Relaxed point defects in BaSrTiO4 (Pnma)

Each is one defect in a periodic cell, named by the atoms that it adds and removes. Nearby atoms may have rearranged, and its site needn't be the most stable one. Unless it was free, the lattice is the bulk crystal's, which may come from another functional.

One interstitial Sr atom (Ba16O64Sr17Ti16, charge +2), relaxed in r2SCAN:
113
Lattice="7.89 -7.8772 0 7.89 7.8772 0 0 0 13.0061" pbc="T T T"
Sr 10.937 -2.956 0.25
O 4.851 -2.955 1.246
O 8.798 -2.954 1.233
O 4.847 0.905 1.245
O 12.738 1.06 1.247
O 5.137 4.922 1.17
Ba 6.87 -4.946 1.311
Ba 6.869 -0.964 1.311
Ba 14.802 -0.956 1.316
Ba 6.91 2.924 1.317
Sr 3.019 -1.06 1.449
O 1.125 0.892 1.363
O 9.014 1.076 1.362
Sr 10.908 3.027 1.449
O 9.01 4.922 1.368
Sr 10.879 -0.474 1.561
Sr 2.991 2.442 1.56
O 10.883 -2.953 2.975
O 6.943 -2.954 3.233
Ti 8.89 -2.955 3.197
O 12.816 -0.965 3.218
O 4.924 2.931 3.218
Ti 4.951 4.924 3.194
O 6.929 -6.887 3.254
O 4.981 -4.914 3.288
O 8.923 -4.937 3.262
O 2.988 -2.955 3.337
Ti 4.965 -2.953 3.279
O 4.98 -0.996 3.288
O 8.921 -0.971 3.262
Ti 4.984 0.944 3.344
O 6.929 0.978 3.254
Ti 12.874 1.028 3.344
O 6.922 4.922 3.272
Ti 8.87 4.923 3.307
Ti 0.968 0.937 3.357
O 2.986 0.907 3.395
Ti 8.858 1.031 3.358
O 10.876 1.06 3.395
O 8.859 2.966 3.362
O 8.859 6.88 3.361
Sr 6.979 -4.887 5.116
Sr 6.979 -1.021 5.116
Sr 6.938 2.985 5.129
O 4.96 4.923 5.14
Sr 6.94 6.862 5.129
Ba 10.834 -4.904 5.187
O 5.085 -2.954 5.216
O 8.878 -2.954 5.232
Ba 2.946 -1.019 5.239
Ba 10.833 -1.003 5.187
O 5.082 0.999 5.231
O 12.974 0.968 5.231
Ba 10.837 2.986 5.239
O 8.79 -6.875 5.316
O 8.788 0.967 5.317
O 8.793 4.922 5.348
O 6.987 -4.927 7.697
O 6.987 -0.983 7.697
O 6.983 2.95 7.706
O 6.981 6.893 7.707
Ba 4.905 -2.955 7.816
O 2.822 -0.951 7.842
Ba 4.915 1.003 7.823
Ba 12.804 0.964 7.821
O 10.712 2.918 7.842
Ba 4.957 4.92 7.792
Sr 8.842 -6.889 7.909
O 10.724 -4.874 7.852
Sr 8.809 -2.955 7.891
O 10.724 -1.038 7.851
Sr 8.844 0.978 7.908
Sr 8.855 4.923 7.918
Ti 6.85 -4.952 9.681
O 6.827 -2.955 9.659
O 4.898 -0.962 9.682
Ti 6.85 -0.958 9.681
O 12.795 -1.012 9.718
O 6.888 0.985 9.686
O 14.777 0.982 9.687
Ti 6.941 2.926 9.692
O 12.789 2.93 9.682
O 4.905 2.979 9.718
O 6.946 4.922 9.674
Ti 6.94 6.917 9.693
O 8.843 -4.916 9.794
Ti 10.83 -4.904 9.759
O 0.97 -0.962 9.796
Ti 2.948 -0.975 9.786
O 8.843 -0.995 9.794
Ti 10.829 -1.006 9.758
O 2.945 1.016 9.823
O 10.835 0.95 9.822
O 8.86 2.929 9.796
Ti 10.839 2.942 9.786
O 10.831 4.922 9.783
O 10.826 -2.955 9.907
Sr 5.213 4.921 11.373
Ba 8.551 -2.955 11.535
Sr 4.848 -2.954 11.6
Sr 4.885 0.997 11.61
Sr 12.773 0.971 11.611
Ba 8.876 -6.881 11.708
O 6.74 -4.934 11.651
O 6.74 -0.974 11.65
O 14.699 -0.985 11.657
Ba 8.878 0.97 11.707
O 6.81 2.952 11.657
Ba 8.913 4.923 11.714
O 3.042 -0.993 11.788
O 10.932 2.961 11.788
O 10.926 -0.973 11.941
O 3.035 2.941 11.941

One interstitial Ti atom (Ba16O64Sr16Ti17, charge +4), relaxed in r2SCAN:
113
Lattice="7.89 -7.8772 0 7.89 7.8772 0 0 0 13.0061" pbc="T T T"
O 12.715 -2.543 0.889
O 12.716 0.574 0.892
O 4.849 -2.956 1.237
O 4.85 0.986 1.237
Ba 6.917 -4.937 1.304
Ba 6.872 -0.984 1.309
Ba 6.917 2.968 1.305
O 8.981 -2.956 1.356
Sr 3.048 -0.984 1.412
O 1.146 0.995 1.36
O 8.981 0.985 1.356
Sr 2.968 2.951 1.415
Sr 10.858 2.957 1.415
O 9.036 4.911 1.36
Ba 7.23 6.891 1.494
Sr 10.589 -0.985 1.699
O 12.825 2.873 3.117
O 4.934 3.033 3.117
O 6.926 -6.9 3.212
Ti 4.946 -2.966 3.224
O 6.919 -2.997 3.218
O 4.957 -0.985 3.247
Ti 4.944 0.999 3.224
O 6.92 1.026 3.218
O 6.925 4.929 3.212
O 8.902 -4.924 3.316
O 2.994 -2.981 3.333
Ti 8.835 -2.984 3.318
O 10.899 -2.924 3.297
O 12.877 -0.986 3.281
Ti 1.054 1.011 3.333
O 2.994 1.01 3.333
Ti 8.834 1.015 3.318
O 10.901 0.953 3.297
O 8.903 2.954 3.316
Ti 8.946 4.897 3.333
O 1.071 -0.985 3.368
O 8.816 -0.985 3.352
Ti 12.864 0.955 3.41
Ti 4.975 4.954 3.411
Sr 6.967 -4.895 5.125
Sr 6.928 -0.984 5.108
Sr 6.968 2.927 5.125
Sr 7.045 6.893 5.139
O 5.067 -3.026 5.168
Ba 2.996 -0.984 5.22
Ba 10.774 -0.985 5.216
O 12.969 0.996 5.225
O 5.068 1.056 5.168
Ba 2.961 2.953 5.209
Ba 10.852 2.954 5.209
O 5.078 4.911 5.226
O 8.794 -6.881 5.309
O 8.798 -2.968 5.3
O 8.799 0.998 5.3
O 8.794 4.911 5.309
O 7.006 -4.921 7.712
O 7.018 -0.983 7.73
O 7.005 2.955 7.713
O 7.012 6.894 7.721
O 10.702 -4.922 7.812
Ba 4.949 -2.917 7.8
O 10.696 -0.984 7.78
Ba 4.949 0.948 7.8
Ba 12.833 1.059 7.805
O 10.702 2.957 7.811
Ba 4.943 4.851 7.806
Sr 8.86 -6.877 7.906
Sr 8.816 -2.957 7.887
O 2.761 -0.983 7.853
Sr 8.815 0.988 7.887
Sr 8.859 4.909 7.906
O 4.91 -4.842 9.643
Ti 10.854 -0.984 9.6
O 12.795 -0.982 9.603
Ti 14.769 -0.985 9.58
O 4.91 2.876 9.643
Ti 6.933 -4.863 9.69
O 6.932 -2.938 9.698
O 4.902 -0.983 9.713
O 6.932 0.973 9.698
O 14.762 0.98 9.728
Ti 2.921 2.901 9.722
Ti 6.932 2.892 9.691
Ti 10.81 3.007 9.721
O 6.871 4.934 9.729
O 8.858 -4.919 9.792
O 10.858 -2.942 9.773
Ti 2.943 -0.985 9.788
Ti 6.919 -0.985 9.759
O 2.905 0.977 9.77
O 10.857 0.978 9.772
O 8.858 2.955 9.792
O 10.795 4.935 9.77
O 8.916 -0.983 9.862
O 8.773 6.895 9.908
Sr 12.81 1.326 11.356
Sr 4.921 4.584 11.357
Sr 4.884 -2.917 11.601
Sr 4.884 0.947 11.601
Ba 8.878 -6.866 11.706
O 6.779 -4.878 11.658
Ba 8.925 -2.962 11.706
O 6.791 -0.982 11.679
Ba 8.926 0.995 11.707
O 6.78 2.912 11.659
Ba 8.877 4.899 11.705
O 3.022 -0.983 11.788
O 3.045 2.926 11.77
O 10.936 2.985 11.771
O 14.236 -0.982 11.891
O 11.169 -0.981 11.965
Ti 12.716 -0.984 12.925

O in place of one Ba atom (Ba15O65Sr16Ti16, charge +2), loosely relaxed in r2SCAN:
112
Lattice="7.89 -7.8772 0 7.89 7.8772 0 0 0 13.0061" pbc="T T T"
O 4.839 0.994 1.117
O 4.838 -2.935 1.226
O 12.746 0.962 1.22
Ba 6.884 -4.944 1.293
O 9.027 -2.983 1.304
O 12.745 -3.01 1.254
Ba 6.95 -1.045 1.304
O 8.957 0.998 1.321
Ba 6.941 2.999 1.294
O 9.014 4.918 1.33
Ba 6.893 6.882 1.311
Sr 10.854 -4.861 1.373
Sr 2.937 -1.064 1.38
Sr 10.904 -0.997 1.393
O 1.179 0.975 1.352
Sr 10.891 2.951 1.406
Ti 4.929 0.972 2.924
O 6.945 -6.907 3.205
O 4.945 -4.93 3.208
Ti 4.937 -2.979 3.233
O 6.94 -2.983 3.175
O 8.913 -1.001 3.248
O 12.835 -1.008 3.227
O 4.966 -0.948 3.228
Ti 12.833 0.97 3.24
O 6.934 4.918 3.217
O 8.92 -4.942 3.293
O 2.99 -2.954 3.319
Ti 8.917 -2.999 3.265
O 10.884 -2.996 3.315
O 1.025 -0.991 3.305
Ti 0.997 0.969 3.282
O 6.871 0.96 3.254
Ti 8.895 0.98 3.256
O 10.867 0.977 3.278
O 4.98 2.868 3.304
O 8.889 2.945 3.297
Ti 4.958 4.909 3.264
Ti 8.889 4.924 3.313
O 3.071 0.965 3.371
Sr 6.986 -1.048 4.927
Sr 6.96 -4.928 5.102
Sr 6.959 6.89 5.118
O 5.088 -2.948 5.167
Ba 10.836 -1.008 5.193
O 12.951 0.979 5.169
Sr 6.978 2.917 5.159
Ba 10.846 2.942 5.198
O 5.079 4.893 5.192
O 8.826 -6.905 5.289
O 8.792 -2.954 5.283
Ba 3.006 -0.975 5.261
O 8.815 0.971 5.267
Ba 2.985 2.916 5.252
O 8.801 4.916 5.292
O 5.414 0.727 5.952
O 5.47 0.192 7.248
O 6.655 -0.633 7.441
O 6.963 -4.909 7.693
O 6.961 6.913 7.73
O 10.609 -4.813 7.815
Ba 4.879 -2.908 7.812
O 10.703 -0.965 7.796
Ba 12.818 0.994 7.81
O 7.072 3.049 7.754
O 10.691 2.977 7.807
Ba 4.932 4.894 7.804
Sr 8.832 -6.903 7.91
Sr 8.858 -3.005 7.927
O 2.701 -1.075 7.854
Sr 8.805 1.047 7.909
Sr 8.808 4.937 7.938
O 6.871 -2.863 9.595
Ti 6.821 2.889 9.645
Ti 6.878 -4.918 9.708
O 8.76 -0.951 9.656
Ti 10.818 -0.984 9.733
O 12.758 -0.964 9.706
Ti 2.966 -0.934 9.743
O 14.743 1.023 9.729
Ti 2.965 2.91 9.669
O 4.88 2.996 9.7
O 12.777 2.989 9.684
O 6.849 4.953 9.735
O 8.817 -4.899 9.792
O 10.807 -2.925 9.773
O 4.881 -0.992 9.763
Ti 14.756 -0.995 9.752
O 2.876 1.003 9.769
O 6.883 0.993 9.759
O 10.815 1.004 9.766
O 8.845 2.964 9.809
Ti 10.809 2.974 9.756
O 10.804 4.931 9.808
O 8.812 6.917 9.814
Ti 6.812 -0.943 9.896
Sr 4.836 1.063 11.492
Sr 4.823 -2.984 11.598
Sr 12.76 -2.989 11.57
Sr 12.754 0.988 11.572
Ba 8.876 -6.873 11.691
O 6.744 -4.825 11.659
Ba 8.905 -2.971 11.653
O 6.78 -0.992 11.719
O 14.639 -0.956 11.696
Ba 8.889 1.022 11.679
O 6.751 2.981 11.683
Ba 8.846 4.924 11.669
O 2.992 -0.961 11.789
O 10.85 -0.959 11.763
O 3.024 2.965 11.79
O 10.922 2.955 11.796

O in place of one Ba atom (Ba15O65Sr16Ti16, charge -2), relaxed in r2SCAN:
112
Lattice="7.89 -7.8772 0 7.89 7.8772 0 0 0 13.0061" pbc="T T T"
O 4.862 -2.93 1.241
O 12.733 -2.923 1.216
O 4.832 0.939 1.176
O 12.739 0.979 1.239
Ba 6.893 -4.929 1.327
O 9.002 -2.973 1.335
Ba 6.925 -1.038 1.303
Ba 14.758 -0.976 1.316
O 9.042 0.972 1.315
Ba 6.906 2.977 1.273
O 9 4.922 1.305
Sr 10.839 -4.865 1.395
Sr 2.975 -1.034 1.382
Sr 10.887 -1.002 1.408
O 1.146 0.994 1.35
Sr 10.899 2.942 1.402
Ti 4.918 0.971 3.056
O 6.929 0.995 3.108
O 4.927 2.949 3.125
O 6.933 -6.89 3.218
O 6.926 -2.986 3.23
O 12.834 -0.988 3.249
O 12.824 2.95 3.225
Ti 4.918 4.896 3.247
O 6.925 4.915 3.194
Ti 8.876 -6.889 3.289
O 8.917 -4.94 3.327
O 2.981 -2.957 3.295
Ti 4.943 -2.962 3.27
O 10.874 -2.96 3.332
O 4.968 -0.962 3.277
O 8.88 -0.99 3.305
O 3.024 0.95 3.342
Ti 8.851 0.969 3.252
O 10.87 0.973 3.321
Ti 12.809 0.973 3.256
O 8.895 2.952 3.271
Ti 8.876 4.92 3.258
O 8.875 6.886 3.275
Ti 8.877 -2.965 3.357
Sr 6.96 -4.928 5.138
O 5.334 1.231 5.112
Sr 6.937 6.89 5.112
O 5.048 -2.996 5.196
Ba 10.817 -0.994 5.216
Sr 6.795 -0.831 5.249
O 12.955 0.988 5.202
Ba 10.826 2.94 5.199
Sr 7.015 3.017 5.164
O 5.076 4.884 5.189
O 8.784 -6.916 5.302
O 8.818 -2.976 5.3
Ba 2.89 -1.034 5.258
O 8.766 0.994 5.287
Ba 3.089 2.789 5.314
O 8.781 4.909 5.279
O 4.676 0.513 6.22
O 6.98 -4.926 7.712
O 7.093 3.059 7.744
O 6.98 6.895 7.702
Ba 4.941 -2.883 7.817
O 7.125 -1.088 7.767
O 10.726 -0.981 7.816
Ba 12.835 0.986 7.841
O 10.727 2.959 7.809
Ba 4.943 4.892 7.826
Sr 8.845 -6.902 7.932
O 10.603 -4.801 7.857
Sr 8.825 -2.968 7.948
O 2.692 -1.12 7.867
Sr 8.797 0.987 7.917
Sr 8.816 4.926 7.966
O 4.903 -1.005 9.72
O 12.795 -0.983 9.71
Ti 2.979 -0.945 9.701
Ti 6.855 -0.937 9.665
O 6.926 0.985 9.702
O 14.773 0.987 9.73
Ti 2.98 2.915 9.702
Ti 6.844 2.902 9.655
O 4.901 2.978 9.707
O 12.796 2.961 9.706
O 6.871 4.935 9.747
Ti 6.894 -4.907 9.765
O 8.833 -4.926 9.842
O 6.872 -2.963 9.753
O 10.842 -2.941 9.814
O 8.872 -0.979 9.835
Ti 10.823 -0.994 9.778
Ti 14.781 -0.994 9.769
O 2.892 0.985 9.778
O 10.838 0.988 9.789
O 8.867 2.953 9.819
Ti 10.828 2.967 9.767
O 10.843 4.911 9.819
O 8.827 6.897 9.845
Sr 4.894 0.979 11.495
Sr 12.763 -2.982 11.58
Sr 4.876 -2.923 11.583
Sr 12.761 0.988 11.593
O 6.755 -4.934 11.723
Ba 8.889 -2.951 11.681
O 6.778 -0.97 11.696
O 14.643 -0.969 11.718
Ba 1.016 0.985 11.703
Ba 8.867 0.988 11.679
O 6.767 2.94 11.682
Ba 8.887 4.917 11.67
O 3.034 -0.978 11.83
O 10.939 -0.971 11.824
O 3.042 2.946 11.826
O 10.941 2.94 11.826

O in place of one Ba atom (Ba15O65Sr16Ti16, charge -4), relaxed in r2SCAN:
112
Lattice="7.89 -7.8772 0 7.89 7.8772 0 0 0 13.0061" pbc="T T T"
O 4.876 -2.97 1.211
O 12.767 -2.939 1.21
O 4.867 0.981 1.155
O 12.708 0.982 1.213
Ba 6.916 -4.924 1.313
O 9.007 -2.947 1.316
Ba 6.897 -0.993 1.292
O 1.119 0.985 1.301
O 9.084 0.986 1.298
Ba 6.895 2.963 1.291
O 9.008 4.913 1.316
Ba 6.919 6.893 1.313
Sr 3.014 -0.961 1.407
Sr 10.916 -0.982 1.404
Sr 3.018 2.932 1.407
Sr 10.918 2.954 1.405
O 6.987 0.984 3.077
O 14.785 0.983 3.103
O 4.962 -4.928 3.231
O 6.937 -2.957 3.198
O 4.955 -1.003 3.192
O 12.851 -0.986 3.23
Ti 8.892 0.984 3.227
Ti 12.858 0.989 3.235
O 4.956 2.968 3.19
Ti 4.947 4.912 3.25
O 6.939 4.924 3.199
O 8.912 -4.913 3.285
O 2.998 -2.993 3.28
Ti 8.911 -2.968 3.292
Ti 4.948 -2.936 3.25
O 10.887 -2.918 3.28
O 1.023 -0.996 3.286
O 8.898 -0.978 3.288
Ti 1.015 0.985 3.316
O 2.992 0.983 3.317
Ti 4.956 0.989 3.251
O 10.885 0.983 3.324
O 8.9 2.946 3.288
Ti 8.911 4.938 3.293
O 5.303 0.983 5.028
Sr 6.954 -4.904 5.101
Sr 6.955 -0.933 5.146
Sr 6.953 2.905 5.146
Sr 6.954 6.877 5.1
O 8.536 -6.892 5.162
O 5.098 -2.972 5.195
Ba 10.839 -0.988 5.199
O 12.97 0.982 5.202
Ba 10.842 2.958 5.199
O 5.099 4.939 5.195
O 8.786 -2.926 5.285
O 8.787 0.985 5.314
O 8.788 4.894 5.285
Ba 3.05 -0.912 5.364
Ba 3.05 2.882 5.363
O 2.978 0.984 6.691
O 6.995 -4.91 7.721
O 7.092 -1.058 7.742
O 7.095 3.028 7.741
O 6.994 6.88 7.721
Ba 4.963 -2.933 7.835
O 10.752 -0.989 7.823
Ba 12.867 0.987 7.843
O 10.752 2.957 7.822
Ba 4.964 4.902 7.835
Sr 8.816 -2.908 7.948
Sr 1.058 0.984 7.857
Sr 8.807 0.985 7.918
Sr 8.816 4.88 7.949
O 10.655 -4.512 7.954
O 2.765 -1.395 7.955
O 6.896 -2.958 9.746
Ti 2.996 -0.963 9.708
O 4.927 -1.02 9.735
O 12.82 -0.974 9.718
Ti 6.852 -0.932 9.669
O 6.934 0.985 9.712
Ti 2.995 2.935 9.708
Ti 6.851 2.904 9.669
O 12.821 2.943 9.718
O 4.928 2.989 9.735
O 6.896 4.926 9.747
Ti 6.926 -4.919 9.752
O 8.854 -4.915 9.847
O 8.884 -0.976 9.819
Ti 10.848 -0.994 9.796
O 2.92 0.984 9.764
O 10.859 0.984 9.792
O 14.781 0.984 9.755
O 8.885 2.945 9.82
Ti 10.848 2.965 9.797
Ti 6.928 6.891 9.753
O 8.852 6.885 9.847
O 10.88 -2.895 9.937
O 10.881 4.864 9.936
Sr 4.887 0.986 11.537
Sr 12.795 -2.97 11.601
Sr 4.905 -2.938 11.601
Sr 12.78 0.986 11.606
O 6.782 -4.918 11.721
Ba 8.901 -2.942 11.691
O 6.803 -0.972 11.689
O 14.668 -0.988 11.721
Ba 1.039 0.984 11.691
Ba 8.885 0.983 11.683
O 6.804 2.942 11.688
Ba 8.9 4.917 11.69
O 3.057 -0.976 11.844
O 3.056 2.946 11.845
O 10.955 -0.92 11.853
O 10.953 2.891 11.852

O in place of one Ba atom (Ba15O65Sr16Ti16, charge +1, atomic moments summing to 0.9 μB), loosely relaxed in r2SCAN:
112
Lattice="7.89 -7.8772 0 7.89 7.8772 0 0 0 13.0061" pbc="T T T"
O 4.842 0.992 1.12
O 12.746 -3.009 1.246
O 4.848 -2.929 1.235
O 12.746 0.97 1.22
Ba 6.885 -4.941 1.282
O 9.025 -2.983 1.299
Ba 6.955 -1.045 1.299
Ba 14.776 -0.991 1.295
O 1.187 0.978 1.347
O 8.945 0.992 1.326
Ba 6.94 2.996 1.279
O 9.018 4.914 1.32
Sr 10.852 -4.862 1.355
Sr 2.947 -1.066 1.361
Sr 10.9 -0.994 1.388
Sr 10.894 2.948 1.394
Ti 4.926 0.976 2.923
O 6.95 -6.902 3.192
O 4.95 -4.925 3.212
Ti 4.937 -2.981 3.239
O 6.945 -2.98 3.171
Ti 8.924 -2.995 3.248
O 8.916 -0.999 3.249
O 12.838 -1.005 3.217
O 4.975 -0.938 3.247
Ti 12.837 0.971 3.236
O 6.939 4.921 3.205
O 8.919 -4.936 3.291
O 2.994 -2.955 3.319
O 10.885 -2.992 3.315
O 1.024 -0.991 3.29
Ti 0.995 0.968 3.271
O 6.865 0.96 3.269
Ti 8.902 0.988 3.258
O 10.868 0.98 3.283
O 4.984 2.872 3.301
O 8.894 2.945 3.294
Ti 4.962 4.915 3.255
Ti 8.892 4.926 3.284
O 3.072 0.969 3.38
Sr 7.002 -1.06 4.91
Sr 6.957 -4.921 5.114
Sr 7.006 2.967 5.143
Sr 6.954 6.896 5.121
O 5.093 -2.934 5.176
Ba 2.97 -0.994 5.243
Ba 10.835 -0.995 5.203
O 12.953 0.978 5.163
Ba 2.973 2.926 5.232
Ba 10.852 2.945 5.196
O 5.075 4.896 5.181
O 8.827 -6.901 5.279
O 8.795 -2.953 5.287
O 8.808 0.969 5.274
O 8.805 4.921 5.281
O 5.379 0.756 6.041
O 5.489 0.262 7.292
O 6.601 -0.575 7.442
O 6.96 -4.907 7.692
O 7.081 3.041 7.742
O 6.954 6.918 7.715
O 10.598 -4.82 7.809
Ba 4.865 -2.947 7.826
O 2.718 -1.086 7.843
O 10.701 -0.968 7.799
Ba 12.825 0.987 7.812
O 10.706 2.968 7.805
Ba 4.942 4.896 7.799
Sr 8.833 -6.919 7.917
Sr 8.876 -3.022 7.947
Sr 8.842 1.061 7.933
Sr 8.814 4.936 7.951
O 6.869 -2.859 9.586
Ti 6.876 -4.936 9.71
O 8.754 -0.952 9.662
Ti 10.825 -0.992 9.74
O 12.754 -0.967 9.696
Ti 2.956 -0.949 9.729
O 14.743 1.023 9.728
Ti 2.962 2.906 9.663
Ti 6.826 2.891 9.655
O 4.878 2.995 9.696
O 12.775 2.981 9.691
O 6.849 4.951 9.733
O 8.816 -4.903 9.794
O 10.806 -2.931 9.763
O 4.885 -1.002 9.757
O 2.866 0.997 9.773
O 6.883 0.984 9.762
O 10.813 0.998 9.769
O 8.846 2.957 9.816
Ti 10.803 2.965 9.76
O 10.807 4.921 9.808
Ti 6.879 6.867 9.752
O 8.807 6.915 9.823
Ti 6.811 -0.953 9.921
Sr 4.817 1.06 11.499
Sr 4.805 -2.991 11.6
Ba 8.916 -2.981 11.65
Sr 12.756 -2.993 11.56
Sr 12.752 0.983 11.565
Ba 8.873 -6.878 11.692
O 6.749 -4.81 11.663
O 6.779 -1.002 11.736
O 14.615 -0.95 11.699
Ba 8.897 1.018 11.685
O 6.746 2.961 11.679
Ba 8.848 4.921 11.665
O 2.992 -0.971 11.795
O 10.842 -0.966 11.778
O 10.924 2.945 11.816
O 3.017 2.963 11.798

O in place of one Ba atom (Ba15O65Sr16Ti16, charge -1, atomic moments summing to 0.9 μB), loosely relaxed in r2SCAN:
112
Lattice="7.89 -7.8772 0 7.89 7.8772 0 0 0 13.0061" pbc="T T T"
O 12.74 -2.98 1.245
O 4.826 0.956 1.175
O 12.748 0.981 1.233
Ba 6.888 -4.923 1.311
O 9.007 -2.961 1.331
O 4.866 -2.911 1.25
Ba 6.93 -1.043 1.287
Ba 14.76 -0.983 1.305
O 8.982 0.974 1.33
Ba 6.917 2.989 1.27
O 9.001 4.921 1.305
Sr 10.839 -4.858 1.372
Sr 2.964 -1.044 1.357
Sr 10.887 -0.991 1.389
O 1.177 0.994 1.358
Sr 10.899 2.941 1.383
Ti 4.924 0.973 2.993
O 6.942 -6.891 3.204
O 4.937 -4.921 3.217
O 6.93 -2.972 3.22
O 12.832 -0.993 3.231
O 6.893 0.989 3.197
Ti 12.809 0.977 3.244
O 4.957 2.907 3.234
O 6.931 4.919 3.197
Ti 8.883 4.923 3.244
Ti 8.875 -6.892 3.286
O 8.909 -4.933 3.314
Ti 4.943 -2.965 3.262
Ti 8.88 -2.965 3.315
O 10.879 -2.971 3.333
O 2.985 -2.947 3.298
O 1 -0.988 3.276
O 8.881 -0.988 3.301
O 4.97 -0.941 3.299
Ti 8.858 0.975 3.266
O 10.868 0.978 3.309
O 8.89 2.954 3.275
Ti 4.931 4.912 3.255
O 3.051 0.967 3.389
Sr 6.948 -4.936 5.139
Sr 6.941 6.901 5.123
O 5.055 -2.978 5.189
Ba 2.892 -1.032 5.247
Sr 6.918 -0.964 5.182
Ba 10.824 -0.995 5.212
O 12.946 0.986 5.181
Sr 7.013 3.034 5.154
Ba 10.83 2.956 5.201
O 5.081 4.911 5.189
O 8.807 -6.908 5.297
O 8.802 -2.962 5.293
O 8.783 0.994 5.283
Ba 2.994 2.902 5.276
O 8.797 4.924 5.28
O 5.301 1.172 5.457
O 4.757 0.465 6.466
O 6.978 -4.924 7.709
O 7.116 -1.088 7.748
O 7.088 3.061 7.735
O 6.972 6.894 7.704
O 10.599 -4.806 7.836
Ba 4.936 -2.903 7.817
O 2.689 -1.113 7.84
O 10.728 -0.982 7.807
Ba 12.843 0.987 7.84
O 10.731 2.954 7.802
Ba 4.939 4.892 7.826
Sr 8.828 -6.901 7.937
Sr 8.789 0.985 7.914
Sr 8.823 -2.963 7.957
Sr 8.814 4.929 7.965
O 6.871 -2.959 9.742
O 4.897 -1.005 9.699
O 12.79 -0.984 9.707
Ti 2.97 -0.946 9.683
Ti 6.848 -0.938 9.662
O 6.925 0.985 9.698
O 14.766 0.986 9.736
Ti 2.97 2.914 9.686
Ti 6.839 2.902 9.651
O 4.897 2.977 9.701
O 12.793 2.959 9.704
O 6.868 4.932 9.74
Ti 6.885 -4.911 9.764
O 8.831 -4.924 9.834
O 10.839 -2.946 9.805
O 8.865 -0.98 9.825
Ti 10.818 -0.993 9.765
Ti 14.774 -0.994 9.767
O 2.883 0.984 9.768
O 10.837 0.986 9.78
O 8.862 2.951 9.809
Ti 10.82 2.964 9.755
O 10.839 4.914 9.803
O 8.826 6.895 9.836
Sr 4.883 0.979 11.455
Sr 12.765 -2.992 11.571
Sr 4.875 -2.918 11.57
Sr 12.753 0.986 11.578
O 6.757 -4.93 11.722
Ba 8.886 -2.95 11.661
O 6.771 -0.96 11.696
O 14.647 -0.976 11.72
Ba 1.026 0.986 11.694
Ba 8.87 0.989 11.672
O 6.766 2.93 11.69
Ba 8.882 4.912 11.651
O 3.034 -0.984 11.819
O 10.933 -0.977 11.82
O 3.04 2.95 11.821
O 10.934 2.946 11.82

O in place of one Ba atom (Ba15O65Sr16Ti16, charge -3, atomic moments summing to 0.8 μB), loosely relaxed in r2SCAN:
112
Lattice="7.89 -7.8772 0 7.89 7.8772 0 0 0 13.0061" pbc="T T T"
O 4.891 -2.967 1.214
O 12.781 -2.944 1.214
O 4.874 0.985 1.173
O 12.753 0.985 1.223
Ba 6.93 -4.928 1.317
O 9.019 -2.944 1.314
Ba 6.896 -0.981 1.289
O 1.135 0.983 1.311
O 9.061 0.983 1.307
Ba 6.899 2.951 1.289
O 9.018 4.915 1.314
Ba 6.927 6.898 1.318
Sr 3.045 -0.963 1.394
Sr 10.927 -0.978 1.402
Sr 3.042 2.933 1.394
Sr 10.924 2.949 1.402
O 6.982 0.984 3.125
O 6.934 -6.893 3.166
O 4.978 -4.928 3.231
Ti 4.969 -2.95 3.24
O 6.953 -2.96 3.195
O 4.97 -0.999 3.206
O 12.868 -0.982 3.232
Ti 8.905 0.986 3.238
O 4.97 2.967 3.205
Ti 4.969 4.922 3.241
O 6.953 4.928 3.196
O 8.933 -4.916 3.286
O 3.012 -2.993 3.282
Ti 8.916 -2.955 3.27
O 10.902 -2.917 3.282
O 1.043 -0.993 3.286
O 8.908 -0.978 3.287
Ti 1.053 0.986 3.287
O 3.007 0.984 3.326
Ti 4.978 0.986 3.275
O 10.897 0.984 3.319
Ti 12.873 0.986 3.252
O 8.908 2.946 3.287
Ti 8.916 4.926 3.27
Sr 6.976 -4.909 5.11
O 5.244 0.984 5.08
Sr 6.974 6.879 5.109
O 8.649 -6.893 5.212
O 5.099 -2.968 5.193
Ba 10.849 -0.983 5.205
Sr 6.958 -0.94 5.154
O 12.972 0.985 5.207
Sr 6.959 2.91 5.154
Ba 10.847 2.952 5.204
O 5.099 4.935 5.194
O 8.81 -2.936 5.283
Ba 3.038 -1.014 5.279
O 8.805 0.983 5.31
Ba 3.037 2.983 5.279
O 8.81 4.906 5.283
O 2.728 0.985 6.619
O 6.975 -4.937 7.716
O 7.102 -1.071 7.747
O 7.101 3.042 7.747
O 6.977 6.906 7.716
Ba 4.975 -2.951 7.836
O 10.752 -0.984 7.83
O 10.753 2.953 7.83
Ba 4.975 4.922 7.836
Sr 8.73 -6.892 7.942
O 10.7 -4.535 7.905
O 2.809 -1.372 7.905
Sr 8.813 0.986 7.926
Ba 12.829 0.983 7.855
Sr 8.821 -2.926 7.956
Sr 8.821 4.895 7.956
Ti 2.985 -0.958 9.674
O 4.92 -1.019 9.726
O 12.815 -0.981 9.733
Ti 6.843 -0.932 9.673
O 2.909 0.985 9.708
O 6.931 0.985 9.713
Ti 2.984 2.929 9.674
Ti 6.843 2.902 9.673
O 4.92 2.989 9.726
O 12.815 2.95 9.733
Ti 6.896 -4.909 9.786
O 8.852 -4.925 9.821
O 6.891 -2.964 9.75
O 8.877 -0.977 9.828
Ti 10.83 -0.997 9.8
O 10.854 0.985 9.807
O 14.755 0.985 9.78
O 8.877 2.947 9.828
Ti 10.83 2.967 9.8
O 6.891 4.934 9.75
Ti 6.896 6.879 9.786
O 8.851 6.894 9.821
O 10.864 -2.908 9.911
O 10.865 4.877 9.91
Sr 4.877 0.984 11.531
Sr 12.776 -2.993 11.602
Sr 4.886 -2.913 11.602
Sr 12.764 0.983 11.614
O 6.791 -4.916 11.729
Ba 8.901 -2.953 11.689
O 6.794 -0.973 11.691
O 14.684 -0.991 11.728
Ba 1.056 0.988 11.688
Ba 8.878 0.987 11.688
O 6.792 2.943 11.691
Ba 8.902 4.919 11.689
O 3.052 -0.96 11.836
O 3.055 2.931 11.836
O 10.945 -0.935 11.851
O 10.948 2.904 11.851
